Relaxed crystal structures

Mn3Al2Ge (P4/mmm), relaxed in r2SCAN:
{"group": "P4/mmm", "cell": {"a": 2.789, "c": 10.91}, "sites": [["Mn", "1a", 0, 0, 0], ["Mn", "2g", 0, 0, 0.3311], ["Al", "2h", 0.5, 0.5, 0.1629], ["Ge", "1d", 0.5, 0.5, 0.5]]}

Mn2Al2B (Cmcm), relaxed in r2SCAN:
{"group": "Cmcm", "cell": {"a": 2.979, "b": 27.398, "c": 2.913}, "sites": [["Mn", "4c", 0, 0.4588, 0.25], ["Mn", "4c", 0, 0.3399, 0.25], ["Al", "4c", 0, 0.101, 0.25], ["Al", "4c", 0, 0.2163, 0.25], ["B", "4c", 0, 0.0179, 0.25]]}

Mn2Ru3Al6 (I4/mmm), relaxed in r2SCAN:
{"group": "I4/mmm", "cell": {"a": 3.026, "c": 32.717}, "sites": [["Ru", "2a", 0, 0, 0], ["Ru", "4e", 0, 0, 0.0916], ["Mn", "4e", 0, 0, 0.1811], ["Al", "4e", 0, 0, 0.4552], ["Al", "4e", 0, 0, 0.3686], ["Al", "4e", 0, 0, 0.2759]]}
